Relaxed structures from a DFT study of SiHMe3 adsorbed on bare Ir(111)

They can include metastable forms and reference structures, such as a clean host or a free molecule. Learned potentials proposed many of the starting structures, and made any amorphous part.

A slab (C3H10Ir64Si), relaxed in r2SCAN+rVV10 with the first 32 atoms held:
78
Lattice="10.8437 0 0 -5.4218 9.3909 0 0 0 28" pbc="T T F"
Ir 0 1.565 5
Ir 2.711 1.565 5
Ir 5.422 1.565 5
Ir 8.133 1.565 5
Ir -1.355 3.913 5
Ir 1.355 3.913 5
Ir 4.066 3.913 5
Ir 6.777 3.913 5
Ir -2.711 6.261 5
Ir 0 6.261 5
Ir 2.711 6.261 5
Ir 5.422 6.261 5
Ir -4.066 8.608 5
Ir -1.355 8.608 5
Ir 1.355 8.608 5
Ir 4.066 8.608 5
Ir 1.355 0.783 7.213
Ir 4.066 0.783 7.213
Ir 6.777 0.783 7.213
Ir 9.488 0.783 7.213
Ir 0 3.13 7.213
Ir 2.711 3.13 7.213
Ir 5.422 3.13 7.213
Ir 8.133 3.13 7.213
Ir -1.355 5.478 7.213
Ir 1.355 5.478 7.213
Ir 4.066 5.478 7.213
Ir 6.777 5.478 7.213
Ir -2.711 7.826 7.213
Ir 0 7.826 7.213
Ir 2.711 7.826 7.213
Ir 5.422 7.826 7.213
Ir 4.072 2.344 9.385
Ir 6.785 2.347 9.388
Ir -1.346 2.354 9.387
Ir 1.36 2.352 9.393
Ir -2.695 4.697 9.396
Ir 0.006 4.702 9.403
Ir 2.712 4.693 9.387
Ir 5.43 4.692 9.388
Ir -4.054 7.039 9.387
Ir -1.343 7.032 9.404
Ir 1.347 7.031 9.403
Ir 4.063 7.037 9.396
Ir -5.415 9.389 9.386
Ir -2.699 9.381 9.393
Ir 0.005 9.381 9.389
Ir 2.712 9.382 9.394
Ir 0.005 1.56 11.561
Ir 2.718 1.563 11.56
Ir 5.429 1.569 11.557
Ir 8.142 1.566 11.561
Ir -1.354 3.871 11.58
Ir 1.379 3.892 11.562
Ir 4.077 3.908 11.558
Ir 6.767 3.9 11.563
Ir -2.752 6.278 11.584
Ir 2.736 6.259 11.562
Ir 5.43 6.258 11.558
Ir -4.065 8.611 11.562
Ir -1.355 8.631 11.562
Ir 1.368 8.623 11.56
Ir 4.079 8.612 11.561
Ir 0.059 6.282 11.753
H -1.361 5.494 12.558
Si 0.48 6.501 14.138
H 2.972 6.101 14.255
H 1.362 8.864 14.263
H 2.073 4.602 14.506
H -0.386 8.822 14.518
C 2.07 5.676 14.711
C 0.547 8.289 14.72
H -0.999 4.612 14.842
H -1.886 6.141 14.863
C -0.922 5.676 15.082
H 2.158 5.818 15.795
H 0.716 8.291 15.803
H -0.731 5.771 16.156

A slab (C3H10Ir64Si), relaxed in r2SCAN+rVV10 with the first 32 atoms held:
78
Lattice="10.8437 0 0 -5.4218 9.3909 0 0 0 28" pbc="T T F"
Ir 0 1.565 5
Ir 2.711 1.565 5
Ir 5.422 1.565 5
Ir 8.133 1.565 5
Ir -1.355 3.913 5
Ir 1.355 3.913 5
Ir 4.066 3.913 5
Ir 6.777 3.913 5
Ir -2.711 6.261 5
Ir 0 6.261 5
Ir 2.711 6.261 5
Ir 5.422 6.261 5
Ir -4.066 8.608 5
Ir -1.355 8.608 5
Ir 1.355 8.608 5
Ir 4.066 8.608 5
Ir 1.355 0.783 7.213
Ir 4.066 0.783 7.213
Ir 6.777 0.783 7.213
Ir 9.488 0.783 7.213
Ir 0 3.13 7.213
Ir 2.711 3.13 7.213
Ir 5.422 3.13 7.213
Ir 8.133 3.13 7.213
Ir -1.355 5.478 7.213
Ir 1.355 5.478 7.213
Ir 4.066 5.478 7.213
Ir 6.777 5.478 7.213
Ir -2.711 7.826 7.213
Ir 0 7.826 7.213
Ir 2.711 7.826 7.213
Ir 5.422 7.826 7.213
Ir -1.348 2.344 9.387
Ir 6.784 2.344 9.386
Ir 1.365 2.352 9.392
Ir 4.071 2.353 9.395
Ir -2.704 4.692 9.386
Ir 0.015 4.696 9.392
Ir 2.717 4.706 9.402
Ir 5.426 4.693 9.384
Ir -1.341 7.04 9.391
Ir 1.367 7.037 9.4
Ir 4.06 7.033 9.402
Ir 6.775 7.037 9.395
Ir -2.704 9.387 9.388
Ir 0.01 9.38 9.391
Ir 2.718 9.378 9.392
Ir 5.423 9.381 9.392
Ir 0.007 1.561 11.563
Ir 2.714 1.559 11.563
Ir 5.431 1.56 11.558
Ir 8.139 1.568 11.56
Ir -1.354 3.906 11.56
Ir 1.353 3.892 11.561
Ir 4.078 3.892 11.56
Ir 6.79 3.905 11.556
Ir -0.037 6.241 11.585
Ir -2.702 6.255 11.558
Ir 5.446 6.261 11.559
Ir -4.059 8.609 11.563
Ir -1.368 8.616 11.561
Ir 4.083 8.621 11.561
Ir 1.354 8.65 11.585
Ir 2.766 6.229 11.756
H 1.394 7.021 12.579
Si 3.12 6.023 14.15
H 4.709 4.083 14.364
H 5.594 5.611 14.365
H 1.579 4.087 14.504
H 4.032 8.323 14.505
C 4.675 5.123 14.703
H 0.714 5.614 14.701
H 2.277 8.313 14.703
C 1.661 5.105 14.898
C 3.19 7.745 14.899
H 4.682 5.118 15.8
H 1.795 5.034 15.983
H 3.318 7.663 15.984

A slab (C3H10Ir64Si), relaxed in r2SCAN+rVV10 with the first 32 atoms held:
78
Lattice="10.8437 0 0 -5.4218 9.3909 0 0 0 28" pbc="T T F"
Ir 0 1.565 5
Ir 2.711 1.565 5
Ir 5.422 1.565 5
Ir 8.133 1.565 5
Ir -1.355 3.913 5
Ir 1.355 3.913 5
Ir 4.066 3.913 5
Ir 6.777 3.913 5
Ir -2.711 6.261 5
Ir 0 6.261 5
Ir 2.711 6.261 5
Ir 5.422 6.261 5
Ir -4.066 8.608 5
Ir -1.355 8.608 5
Ir 1.355 8.608 5
Ir 4.066 8.608 5
Ir 1.355 0.783 7.213
Ir 4.066 0.783 7.213
Ir 6.777 0.783 7.213
Ir 9.488 0.783 7.213
Ir 0 3.13 7.213
Ir 2.711 3.13 7.213
Ir 5.422 3.13 7.213
Ir 8.133 3.13 7.213
Ir -1.355 5.478 7.213
Ir 1.355 5.478 7.213
Ir 4.066 5.478 7.213
Ir 6.777 5.478 7.213
Ir -2.711 7.826 7.213
Ir 0 7.826 7.213
Ir 2.711 7.826 7.213
Ir 5.422 7.826 7.213
Ir 4.072 2.346 9.389
Ir 6.783 2.345 9.386
Ir -1.347 2.353 9.392
Ir 1.359 2.353 9.388
Ir -2.699 4.694 9.39
Ir 0.01 4.703 9.405
Ir 2.711 4.696 9.394
Ir 5.426 4.692 9.389
Ir -4.055 7.039 9.393
Ir -1.339 7.034 9.402
Ir 1.353 7.031 9.405
Ir 4.063 7.037 9.388
Ir -5.417 9.388 9.385
Ir -2.702 9.383 9.393
Ir 0.007 9.381 9.39
Ir 2.71 9.381 9.392
Ir 0.002 1.56 11.561
Ir 2.711 1.567 11.559
Ir 5.427 1.567 11.56
Ir 8.139 1.562 11.563
Ir -1.372 3.896 11.563
Ir 1.369 3.869 11.581
Ir 4.087 3.901 11.565
Ir 6.779 3.908 11.56
Ir -2.73 6.254 11.561
Ir 2.756 6.271 11.581
Ir 5.421 6.26 11.559
Ir -4.073 8.612 11.558
Ir -1.359 8.628 11.561
Ir 1.363 8.631 11.563
Ir 4.072 8.609 11.561
Ir -0.05 6.29 11.741
H 1.33 5.49 12.577
Si -0.407 6.508 14.136
H -2.873 6.951 14.377
H -1.972 8.469 14.367
H -1.346 4.219 14.496
H 1.166 8.422 14.479
H 0.409 4.207 14.684
H 2.006 6.883 14.684
C -1.945 7.428 14.705
C -0.495 4.787 14.885
C 1.068 7.407 14.878
H -1.937 7.432 15.802
H -0.617 4.87 15.971
H 0.935 7.487 15.963

A slab (C3H10Ir64Si), relaxed in r2SCAN+rVV10 with the first 32 atoms held:
78
Lattice="10.8437 0 0 -5.4218 9.3909 0 0 0 28" pbc="T T F"
Ir 0 1.565 5
Ir 2.711 1.565 5
Ir 5.422 1.565 5
Ir 8.133 1.565 5
Ir -1.355 3.913 5
Ir 1.355 3.913 5
Ir 4.066 3.913 5
Ir 6.777 3.913 5
Ir -2.711 6.261 5
Ir 0 6.261 5
Ir 2.711 6.261 5
Ir 5.422 6.261 5
Ir -4.066 8.608 5
Ir -1.355 8.608 5
Ir 1.355 8.608 5
Ir 4.066 8.608 5
Ir 1.355 0.783 7.213
Ir 4.066 0.783 7.213
Ir 6.777 0.783 7.213
Ir 9.488 0.783 7.213
Ir 0 3.13 7.213
Ir 2.711 3.13 7.213
Ir 5.422 3.13 7.213
Ir 8.133 3.13 7.213
Ir -1.355 5.478 7.213
Ir 1.355 5.478 7.213
Ir 4.066 5.478 7.213
Ir 6.777 5.478 7.213
Ir -2.711 7.826 7.213
Ir 0 7.826 7.213
Ir 2.711 7.826 7.213
Ir 5.422 7.826 7.213
Ir -1.35 2.344 9.396
Ir 1.362 2.345 9.392
Ir 4.072 2.345 9.391
Ir 6.783 2.345 9.393
Ir -2.705 4.692 9.392
Ir 0.006 4.692 9.391
Ir 2.717 4.692 9.39
Ir 5.427 4.692 9.391
Ir -4.061 7.04 9.392
Ir -1.35 7.04 9.392
Ir 1.361 7.039 9.391
Ir 4.072 7.039 9.392
Ir -5.417 9.388 9.395
Ir -2.706 9.388 9.392
Ir 0.005 9.388 9.392
Ir 2.717 9.388 9.396
Ir 0.009 1.564 11.568
Ir 2.719 1.562 11.563
Ir 5.423 1.561 11.562
Ir 8.135 1.564 11.572
Ir -1.349 3.915 11.563
Ir 1.361 3.912 11.563
Ir 4.072 3.91 11.564
Ir 6.781 3.914 11.562
Ir -2.706 6.258 11.565
Ir 0.005 6.258 11.565
Ir 2.714 6.256 11.563
Ir 5.429 6.255 11.562
Ir -4.058 8.603 11.564
Ir -1.35 8.605 11.565
Ir 1.357 8.602 11.563
Ir 4.072 8.601 11.568
H 8.076 1.627 13.915
H 0.272 1.582 14.087
H 4.138 8.364 14.074
C 7.999 1.675 15.019
C 0.205 1.625 15.186
C 4.049 8.394 15.172
H 7.045 1.214 15.286
H 7.963 2.734 15.283
H 3.123 7.874 15.431
H 0.236 2.68 15.467
H 1.101 1.137 15.577
H 4.889 7.823 15.573
Si 9.476 0.783 15.744
H 9.39 0.827 17.233

A slab (C3H10Ir64Si), relaxed in r2SCAN+rVV10 with the first 32 atoms held:
78
Lattice="10.8437 0 0 -5.4218 9.3909 0 0 0 28" pbc="T T F"
Ir 0 1.565 5
Ir 2.711 1.565 5
Ir 5.422 1.565 5
Ir 8.133 1.565 5
Ir -1.355 3.913 5
Ir 1.355 3.913 5
Ir 4.066 3.913 5
Ir 6.777 3.913 5
Ir -2.711 6.261 5
Ir 0 6.261 5
Ir 2.711 6.261 5
Ir 5.422 6.261 5
Ir -4.066 8.608 5
Ir -1.355 8.608 5
Ir 1.355 8.608 5
Ir 4.066 8.608 5
Ir 1.355 0.783 7.213
Ir 4.066 0.783 7.213
Ir 6.777 0.783 7.213
Ir 9.488 0.783 7.213
Ir 0 3.13 7.213
Ir 2.711 3.13 7.213
Ir 5.422 3.13 7.213
Ir 8.133 3.13 7.213
Ir -1.355 5.478 7.213
Ir 1.355 5.478 7.213
Ir 4.066 5.478 7.213
Ir 6.777 5.478 7.213
Ir -2.711 7.826 7.213
Ir 0 7.826 7.213
Ir 2.711 7.826 7.213
Ir 5.422 7.826 7.213
Ir -1.35 2.345 9.392
Ir 1.361 2.345 9.393
Ir 4.072 2.344 9.392
Ir 6.783 2.344 9.392
Ir -2.706 4.693 9.396
Ir 0.005 4.692 9.392
Ir 2.716 4.692 9.392
Ir 5.428 4.692 9.395
Ir -4.06 7.039 9.395
Ir -1.349 7.04 9.392
Ir 1.361 7.04 9.391
Ir 4.072 7.04 9.392
Ir -5.416 9.388 9.392
Ir -2.705 9.388 9.392
Ir 0.006 9.388 9.39
Ir 2.716 9.388 9.391
Ir 0.005 1.562 11.565
Ir 2.716 1.562 11.565
Ir 5.425 1.56 11.563
Ir 8.14 1.56 11.563
Ir -1.346 3.908 11.563
Ir 1.361 3.91 11.565
Ir 4.067 3.908 11.563
Ir 6.782 3.906 11.569
Ir -2.703 6.26 11.569
Ir 0.008 6.257 11.562
Ir 2.713 6.257 11.562
Ir 5.424 6.26 11.569
Ir -4.061 8.61 11.563
Ir -1.349 8.608 11.563
Ir 1.361 8.605 11.564
Ir 4.071 8.608 11.562
H 6.766 3.719 14.03
H -2.53 6.338 14.013
H 5.266 6.365 14.011
C 6.762 3.72 15.133
C -2.525 6.35 15.117
C 5.263 6.383 15.115
H 5.867 3.177 15.446
H -1.605 5.854 15.434
H 4.332 5.911 15.435
H -2.476 7.398 15.42
H 5.239 7.434 15.412
H 7.64 3.155 15.453
Si 6.781 5.488 15.741
H 6.78 5.499 17.233

A slab (C3H10Ir64Si), relaxed in r2SCAN+rVV10 with the first 32 atoms held:
78
Lattice="10.8437 0 0 -5.4218 9.3909 0 0 0 28" pbc="T T F"
Ir 0 1.565 5
Ir 2.711 1.565 5
Ir 5.422 1.565 5
Ir 8.133 1.565 5
Ir -1.355 3.913 5
Ir 1.355 3.913 5
Ir 4.066 3.913 5
Ir 6.777 3.913 5
Ir -2.711 6.261 5
Ir 0 6.261 5
Ir 2.711 6.261 5
Ir 5.422 6.261 5
Ir -4.066 8.608 5
Ir -1.355 8.608 5
Ir 1.355 8.608 5
Ir 4.066 8.608 5
Ir 1.355 0.783 7.213
Ir 4.066 0.783 7.213
Ir 6.777 0.783 7.213
Ir 9.488 0.783 7.213
Ir 0 3.13 7.213
Ir 2.711 3.13 7.213
Ir 5.422 3.13 7.213
Ir 8.133 3.13 7.213
Ir -1.355 5.478 7.213
Ir 1.355 5.478 7.213
Ir 4.066 5.478 7.213
Ir 6.777 5.478 7.213
Ir -2.711 7.826 7.213
Ir 0 7.826 7.213
Ir 2.711 7.826 7.213
Ir 5.422 7.826 7.213
Ir 4.07 2.344 9.389
Ir 6.783 2.344 9.385
Ir -1.348 2.352 9.392
Ir 1.359 2.353 9.394
Ir -2.702 4.692 9.385
Ir 0.009 4.707 9.404
Ir 2.71 4.696 9.389
Ir 5.428 4.692 9.386
Ir -4.054 7.038 9.395
Ir -1.338 7.035 9.403
Ir 1.354 7.035 9.401
Ir 4.063 7.038 9.39
Ir -5.418 9.386 9.388
Ir -2.701 9.382 9.394
Ir 0.006 9.379 9.391
Ir 2.713 9.377 9.39
Ir 0.003 1.558 11.562
Ir 2.712 1.564 11.562
Ir 5.427 1.566 11.559
Ir 8.136 1.56 11.561
Ir -1.359 3.895 11.556
Ir 1.366 3.89 11.563
Ir 4.073 3.906 11.562
Ir 6.775 3.905 11.555
Ir 2.759 6.237 11.588
Ir -2.725 6.258 11.558
Ir 5.423 6.258 11.559
Ir -4.07 8.61 11.564
Ir -1.369 8.625 11.563
Ir 1.359 8.648 11.582
Ir 4.084 8.614 11.559
Ir -0.044 6.236 11.753
H 1.366 7.003 12.575
Si -0.399 6.057 14.148
H -1.977 4.11 14.368
H -2.872 5.632 14.359
H 1.147 4.129 14.519
H -1.322 8.354 14.493
C -1.95 5.152 14.703
H 2.007 5.659 14.709
H 0.433 8.355 14.686
C 1.062 5.149 14.907
C -0.476 7.783 14.888
H -1.961 5.152 15.8
H 0.926 5.085 15.993
H -0.6 7.707 15.974

A slab (C3H10Ir64Si), relaxed in rev-vdW-DF2 with the first 32 atoms held:
78
Lattice="10.9141 0 0 -5.4571 9.4519 0 0 0 28.182" pbc="T T F"
Ir 0 1.575 5.033
Ir 2.729 1.575 5.033
Ir 5.457 1.575 5.033
Ir 8.186 1.575 5.033
Ir -1.364 3.938 5.033
Ir 1.364 3.938 5.033
Ir 4.092 3.938 5.033
Ir 6.821 3.938 5.033
Ir -2.729 6.302 5.033
Ir 0 6.302 5.033
Ir 2.729 6.302 5.033
Ir 5.457 6.302 5.033
Ir -4.092 8.664 5.033
Ir -1.364 8.664 5.033
Ir 1.364 8.664 5.033
Ir 4.092 8.664 5.033
Ir 1.364 0.788 7.26
Ir 4.092 0.788 7.26
Ir 6.821 0.788 7.26
Ir 9.55 0.788 7.26
Ir 0 3.15 7.26
Ir 2.729 3.15 7.26
Ir 5.457 3.15 7.26
Ir 8.186 3.15 7.26
Ir -1.364 5.514 7.26
Ir 1.364 5.514 7.26
Ir 4.092 5.514 7.26
Ir 6.821 5.514 7.26
Ir -2.729 7.877 7.26
Ir 0 7.877 7.26
Ir 2.729 7.877 7.26
Ir 5.457 7.877 7.26
Ir -1.36 2.36 9.453
Ir 1.369 2.36 9.454
Ir 4.098 2.36 9.453
Ir 6.826 2.36 9.453
Ir -2.724 4.724 9.456
Ir 0.005 4.723 9.453
Ir 2.733 4.723 9.453
Ir 5.462 4.724 9.455
Ir -4.088 7.086 9.456
Ir -1.359 7.087 9.453
Ir 1.369 7.087 9.452
Ir 4.097 7.086 9.453
Ir -5.452 9.449 9.453
Ir -2.724 9.449 9.452
Ir 0.005 9.449 9.451
Ir 2.733 9.449 9.452
Ir 0.004 1.573 11.64
Ir 2.732 1.573 11.64
Ir 5.459 1.572 11.638
Ir 8.191 1.571 11.638
Ir -1.357 3.934 11.639
Ir 1.368 3.936 11.64
Ir 4.093 3.934 11.638
Ir 6.825 3.933 11.644
Ir -2.722 6.301 11.645
Ir 0.007 6.299 11.638
Ir 2.73 6.298 11.638
Ir 5.458 6.301 11.645
Ir -4.089 8.666 11.639
Ir -1.36 8.665 11.638
Ir 1.368 8.662 11.639
Ir 4.096 8.664 11.638
H -2.554 6.38 14.144
H 5.299 6.373 14.143
H 6.834 3.729 14.16
C 6.834 3.73 15.272
C -2.549 6.391 15.256
C 5.295 6.386 15.255
H 5.941 3.171 15.593
H 7.728 3.174 15.594
H -1.617 5.902 15.576
H 4.364 5.895 15.577
H -2.514 7.447 15.566
H 5.256 7.443 15.563
Si 6.831 5.506 15.885
H 6.831 5.516 17.385

A slab (C3H10Ir64Si), relaxed in vdW-DF2 with the first 32 atoms held:
78
Lattice="11.2731 0 0 -5.6365 9.7628 0 0 0 29.1088" pbc="T T F"
Ir 0 1.627 5.198
Ir 2.818 1.627 5.198
Ir 5.637 1.627 5.198
Ir 8.455 1.627 5.198
Ir -1.409 4.068 5.198
Ir 1.409 4.068 5.198
Ir 4.227 4.068 5.198
Ir 7.045 4.068 5.198
Ir -2.818 6.509 5.198
Ir 0 6.509 5.198
Ir 2.818 6.509 5.198
Ir 5.637 6.509 5.198
Ir -4.227 8.949 5.198
Ir -1.409 8.949 5.198
Ir 1.409 8.949 5.198
Ir 4.227 8.949 5.198
Ir 1.409 0.814 7.499
Ir 4.227 0.814 7.499
Ir 7.045 0.814 7.499
Ir 9.864 0.814 7.499
Ir 0 3.254 7.499
Ir 2.818 3.254 7.499
Ir 5.637 3.254 7.499
Ir 8.455 3.254 7.499
Ir -1.409 5.695 7.499
Ir 1.409 5.695 7.499
Ir 4.227 5.695 7.499
Ir 7.045 5.695 7.499
Ir -2.818 8.136 7.499
Ir 0 8.136 7.499
Ir 2.818 8.136 7.499
Ir 5.637 8.136 7.499
Ir 0.001 -0.001 9.76
Ir 2.82 -0.001 9.759
Ir 5.638 -0.001 9.759
Ir 8.456 -0.001 9.759
Ir -1.408 2.44 9.76
Ir 1.411 2.44 9.76
Ir 4.229 2.44 9.76
Ir 7.047 2.439 9.759
Ir -2.817 4.881 9.761
Ir 0.002 4.881 9.76
Ir 2.82 4.881 9.759
Ir 5.638 4.881 9.761
Ir -4.226 7.321 9.761
Ir -1.407 7.322 9.759
Ir 1.411 7.322 9.759
Ir 4.228 7.322 9.759
Ir 0.002 1.626 12.023
Ir 2.821 1.626 12.023
Ir 5.638 1.625 12.021
Ir 8.458 1.625 12.021
Ir -1.405 4.065 12.022
Ir 1.412 4.067 12.023
Ir 4.228 4.065 12.022
Ir 7.048 4.064 12.022
Ir -2.814 6.508 12.022
Ir 0.004 6.507 12.021
Ir 2.819 6.507 12.021
Ir 5.637 6.508 12.023
Ir -1.407 8.949 12.021
Ir 1.411 8.948 12.022
Ir 4.23 8.949 12.021
Ir -4.225 8.95 12.022
H 7.053 3.86 14.84
H -2.644 6.6 14.827
H 5.464 6.592 14.824
C 7.052 3.899 15.937
C -2.675 6.592 15.924
C 5.492 6.585 15.921
H 6.168 3.353 16.28
H 7.937 3.358 16.283
H -1.76 6.105 16.272
H 4.579 6.092 16.267
H -2.65 7.633 16.258
H 5.461 7.626 16.255
Si 7.047 5.695 16.539
H 7.045 5.703 18.028

A slab (C3H10Ir64Si), relaxed in rev-vdW-DF2 with the first 32 atoms held:
78
Lattice="10.9141 0 0 -5.4571 9.4519 0 0 0 28.182" pbc="T T F"
Ir 0 1.575 5.033
Ir 2.729 1.575 5.033
Ir 5.457 1.575 5.033
Ir 8.186 1.575 5.033
Ir -1.364 3.938 5.033
Ir 1.364 3.938 5.033
Ir 4.092 3.938 5.033
Ir 6.821 3.938 5.033
Ir -2.729 6.302 5.033
Ir 0 6.302 5.033
Ir 2.729 6.302 5.033
Ir 5.457 6.302 5.033
Ir -4.092 8.664 5.033
Ir -1.364 8.664 5.033
Ir 1.364 8.664 5.033
Ir 4.092 8.664 5.033
Ir 1.364 0.788 7.26
Ir 4.092 0.788 7.26
Ir 6.821 0.788 7.26
Ir 9.55 0.788 7.26
Ir 0 3.15 7.26
Ir 2.729 3.15 7.26
Ir 5.457 3.15 7.26
Ir 8.186 3.15 7.26
Ir -1.364 5.514 7.26
Ir 1.364 5.514 7.26
Ir 4.092 5.514 7.26
Ir 6.821 5.514 7.26
Ir -2.729 7.877 7.26
Ir 0 7.877 7.26
Ir 2.729 7.877 7.26
Ir 5.457 7.877 7.26
Ir 1.367 2.369 9.449
Ir 4.097 2.362 9.45
Ir 6.826 2.361 9.447
Ir 5.46 4.723 9.45
Ir 4.089 7.083 9.448
Ir -5.454 9.45 9.446
Ir -1.357 2.368 9.453
Ir -2.718 4.724 9.45
Ir 0.009 4.735 9.467
Ir 2.728 4.726 9.455
Ir -4.083 7.085 9.453
Ir -1.348 7.08 9.464
Ir 1.361 7.077 9.467
Ir -2.72 9.445 9.453
Ir 0.007 9.443 9.45
Ir 2.728 9.443 9.453
Ir 0.001 1.571 11.636
Ir 2.728 1.576 11.634
Ir 5.46 1.577 11.636
Ir 8.191 1.572 11.638
Ir -1.383 3.922 11.638
Ir 4.112 3.927 11.64
Ir 6.821 3.934 11.636
Ir -2.748 6.295 11.636
Ir 5.456 6.302 11.634
Ir -4.1 8.669 11.634
Ir -1.368 8.684 11.636
Ir 1.369 8.688 11.638
Ir 4.097 8.665 11.636
Ir 1.377 3.894 11.656
Ir 2.773 6.313 11.655
Ir -0.054 6.332 11.818
H 1.342 5.528 12.66
Si -0.416 6.532 14.239
H -2.905 6.901 14.488
H -2.038 8.455 14.483
H -1.286 4.196 14.583
H 1.125 8.49 14.591
H 0.481 4.243 14.781
H 2.001 6.954 14.789
C -1.984 7.407 14.82
C -0.45 4.795 14.981
C 1.046 7.464 14.987
H -1.973 7.404 15.925
H -0.581 4.876 16.074
H 0.907 7.533 16.08

A slab (C3H10Ir64Si), relaxed in vdW-DF2 with the first 32 atoms held:
78
Lattice="11.2731 0 0 -5.6365 9.7628 0 0 0 29.1088" pbc="T T F"
Ir 0 1.627 5.198
Ir 2.818 1.627 5.198
Ir 5.637 1.627 5.198
Ir 8.455 1.627 5.198
Ir -1.409 4.068 5.198
Ir 1.409 4.068 5.198
Ir 4.227 4.068 5.198
Ir 7.045 4.068 5.198
Ir -2.818 6.509 5.198
Ir 0 6.509 5.198
Ir 2.818 6.509 5.198
Ir 5.637 6.509 5.198
Ir -4.227 8.949 5.198
Ir -1.409 8.949 5.198
Ir 1.409 8.949 5.198
Ir 4.227 8.949 5.198
Ir 1.409 0.814 7.499
Ir 4.227 0.814 7.499
Ir 7.045 0.814 7.499
Ir 9.864 0.814 7.499
Ir 0 3.254 7.499
Ir 2.818 3.254 7.499
Ir 5.637 3.254 7.499
Ir 8.455 3.254 7.499
Ir -1.409 5.695 7.499
Ir 1.409 5.695 7.499
Ir 4.227 5.695 7.499
Ir 7.045 5.695 7.499
Ir -2.818 8.136 7.499
Ir 0 8.136 7.499
Ir 2.818 8.136 7.499
Ir 5.637 8.136 7.499
Ir -1.403 2.449 9.76
Ir 4.229 2.441 9.755
Ir 7.048 2.44 9.752
Ir 1.41 2.451 9.756
Ir -2.805 4.882 9.755
Ir 0.008 4.898 9.775
Ir 2.81 4.886 9.763
Ir 5.637 4.88 9.755
Ir -4.217 7.319 9.762
Ir -1.391 7.312 9.766
Ir 1.399 7.307 9.774
Ir 4.219 7.317 9.755
Ir -5.634 9.762 9.752
Ir -2.811 9.755 9.762
Ir 0.006 9.751 9.755
Ir 2.814 9.753 9.76
Ir 0.001 1.624 12.017
Ir 2.814 1.63 12.016
Ir 5.637 1.63 12.014
Ir 8.461 1.624 12.02
Ir 1.418 4.013 12.04
Ir -1.432 4.058 12.019
Ir 4.249 4.056 12.022
Ir 7.044 4.066 12.014
Ir -2.832 6.498 12.015
Ir 2.87 6.529 12.041
Ir 5.631 6.511 12.016
Ir -4.237 8.955 12.016
Ir -1.408 8.967 12.015
Ir 1.406 8.975 12.018
Ir 4.231 8.951 12.017
Ir -0.089 6.56 12.355
H 1.405 5.704 13.012
Si -0.326 6.699 14.826
H -2.821 7.034 15.086
H -1.981 8.589 15.107
H -1.143 4.341 15.21
H 1.182 8.693 15.18
H 0.62 4.41 15.322
H 2.099 7.188 15.326
C -1.919 7.546 15.43
C -0.302 4.944 15.565
C 1.143 7.666 15.554
H -1.92 7.531 16.527
H 1.034 7.709 16.645
H -0.376 5.018 16.657
